Relaxed crystal structures

YCu3O3 (P4/nmm), relaxed in r2SCAN:
{"group": "P4/nmm", "origin": 2, "cell": {"a": 3.834, "c": 11.743}, "sites": [["Y", "2c", 0.25, 0.25, 0.0989], ["Cu", "2c", 0.25, 0.25, 0.7534], ["Cu", "4f", 0.75, 0.25, 0.4026], ["O", "2a", 0.75, 0.25, 0], ["O", "4f", 0.75, 0.25, 0.2385]]}

YCu3O3 (P2/c), relaxed in r2SCAN:
{"group": "P2/c", "cell": {"a": 8.953, "b": 3.582, "c": 6.092, "beta": 104.47}, "sites": [["Y", "2e", 0, 0.2424, 0.25], ["Cu", "4g", 0.3152, 0.4392, 0.687], ["Cu", "2d", 0.5, 0, 0], ["O", "4g", 0.119, 0.2528, 0.6275], ["O", "2f", 0.5, 0.2971, 0.25]]}

YCu3O3 (P2/c), relaxed in r2SCAN:
{"group": "P2/n", "cell": {"a": 4.255, "b": 12.361, "c": 3.613, "beta": 91.23}, "sites": [["Y", "2f", 0.25, 0.0862, 0.75], ["Cu", "4g", 0.0078, 0.3132, 0.0293], ["Cu", "2b", 0.5, 0.5, 0], ["O", "2e", 0.25, -0.0294, 0.25], ["O", "2e", 0.25, 0.2065, 0.25], ["O", "2e", 0.75, 0.4036, 0.75]]}

YCu3O3 (R-3c), relaxed in r2SCAN:
{"group": "R-3c", "cell": {"a": 9.692, "c": 5.862}, "sites": [["Y", "6b", 0, 0, 0], ["Cu", "18e", 0.4414, 0, 0.25], ["O", "18e", 0.1821, 0, 0.25]]}

YCu3O3 (R-3c), relaxed in r2SCAN:
{"group": "R-3c", "cell": {"a": 10.259, "c": 6.304}, "sites": [["Y", "6b", 0, 0, 0], ["Cu", "18e", 0.5793, 0, 0.25], ["O", "18e", 0.1623, 0, 0.25]]}

YCu3O3 (R-3c), relaxed in r2SCAN:
{"group": "R-3c", "cell": {"a": 6.412, "c": 15.25}, "sites": [["Y", "6b", 0, 0, 0], ["Cu", "18d", 0.5, 0, 0], ["O", "18e", 0.4035, 0, 0.25]]}

YCu3O3 (P2/c), relaxed in r2SCAN:
{"group": "P2/c", "cell": {"a": 44.785, "b": 3.583, "c": 6.129, "beta": 95.48}, "sites": [["Y", "2e", 0, 0.25, 0.25], ["Y", "4g", 0.1265, 0.25, 0.0065], ["Y", "4g", 0.2529, 0.2467, 0.7638], ["Cu", "4g", 0.0632, 0.25, 0.6282], ["Cu", "4g", 0.1897, 0.2504, 0.3849], ["Cu", "4g", 0.3141, 0.4392, 0.1263], ["Cu", "4g", 0.3504, -0.002, 0.3963], ["Cu", "4g", 0.3873, 0.4999, 0.1718], ["Cu", "4g", 0.4248, -0.0002, 0.4483], ["Cu", "4g", 0.4624, 0.5, 0.2242], ["Cu", "2d", 0.5, 0, 0], ["O", "4g", 0.0227, 0.25, 0.6], ["O", "4g", 0.1038, 0.25, 0.6565], ["O", "4g", 0.1492, 0.25, 0.3565], ["O", "4g", 0.2303, 0.2507, 0.4133], ["O", "4g", 0.276, 0.2513, 0.1126], ["O", "4g", 0.3495, 0.7123, 0.1449], ["O", "4g", 0.4249, 0.2821, 0.1984], ["O", "2f", 0.5, 0.7182, 0.25]]}

YCu3O3 (Im-3), relaxed in r2SCAN:
{"group": "Im-3", "cell": {"a": 9.031}, "sites": [["Y", "8c", 0.25, 0.25, 0.25], ["Cu", "12d", 0.3132, 0, 0], ["Cu", "12e", 0.2787, 0, 0.5], ["O", "24g", 0, 0.2044, 0.2932]]}

YCu3O3 (Pccn), relaxed in r2SCAN:
{"group": "Pccn", "cell": {"a": 4.253, "b": 3.612, "c": 24.683}, "sites": [["Y", "4d", 0.75, 0.25, 0.2068], ["Cu", "8e", 0.5098, -0.0295, 0.0932], ["Cu", "4a", 0, 0, 0], ["O", "4c", 0.25, 0.25, 0.049], ["O", "4c", 0.75, 0.75, 0.1465], ["O", "4c", 0.75, 0.75, 0.2647]]}

YCu3O3 (P2/c), relaxed in r2SCAN:
{"group": "P2/n", "cell": {"a": 4.248, "b": 24.889, "c": 3.598, "beta": 91.69}, "sites": [["Y", "2f", 0.25, 0.1109, 0.75], ["Y", "2f", 0.75, 0.1968, 0.25], ["Cu", "2a", 0, 0, 0], ["Cu", "4g", 0.993, 0.3098, 0.9713], ["Cu", "4g", 0.5006, 0.4031, 0.0014], ["Cu", "2c", 0, 0.5, 0], ["O", "2e", 0.25, 0.0502, 0.25], ["O", "2e", 0.75, 0.1392, 0.75], ["O", "2e", 0.25, 0.1684, 0.25], ["O", "2e", 0.75, 0.2566, 0.75], ["O", "2e", 0.25, 0.3554, 0.25], ["O", "2e", 0.75, 0.4507, 0.75]]}

YCu3O3 (Pnna), relaxed in r2SCAN:
{"group": "Pnna", "cell": {"a": 5.718, "b": 16.354, "c": 8.051}, "sites": [["Y", "8e", 0.041, 0.0829, 0.1312], ["Cu", "8e", 0.0714, 0.1682, 0.749], ["Cu", "8e", 0.1402, 0.7367, 0.9828], ["Cu", "8e", 0.1701, 0.5723, 0.0278], ["O", "4c", 0.25, 0, 0.3051], ["O", "4c", 0.25, 0, 0.9529], ["O", "8e", 0.1369, 0.6437, 0.852], ["O", "8e", 0.1426, 0.6607, 0.4233]]}

YCu3O3 (Pnna), relaxed in HSE06:
{"group": "Pnna", "cell": {"a": 5.782, "b": 16.456, "c": 8.043}, "sites": [["Y", "8e", 0.044, 0.082, 0.1302], ["Cu", "8e", 0.077, 0.1641, 0.757], ["Cu", "8e", 0.1396, 0.7381, 0.9772], ["Cu", "8e", 0.1756, 0.5728, 0.0253], ["O", "4c", 0.25, 0, 0.3067], ["O", "4c", 0.25, 0, 0.9526], ["O", "8e", 0.1369, 0.644, 0.8495], ["O", "8e", 0.1435, 0.6598, 0.4259]]}

YCu3O3 (P2/c), relaxed in HSE06:
{"group": "P2/c", "cell": {"a": 26.924, "b": 3.576, "c": 6.145, "beta": 94.83}, "sites": [["Y", "2e", 0, 0.25, 0.25], ["Y", "4g", 0.2108, 0.2546, 0.3293], ["Cu", "2b", 0.5, 0.5, 0], ["Cu", "4g", 0.1054, 0.2496, 0.9556], ["Cu", "4g", 0.3127, 0.0507, 0.6857], ["Cu", "4g", 0.3744, 0.4983, 0.4536], ["Cu", "4g", 0.4367, -0.0004, 0.2265], ["O", "2f", 0.5, 0.7857, 0.25], ["O", "4g", 0.0377, 0.25, 0.9301], ["O", "4g", 0.1732, 0.249, 0.9809], ["O", "4g", 0.2492, 0.244, 0.6754], ["O", "4g", 0.3732, 0.2099, 0.2025]]}
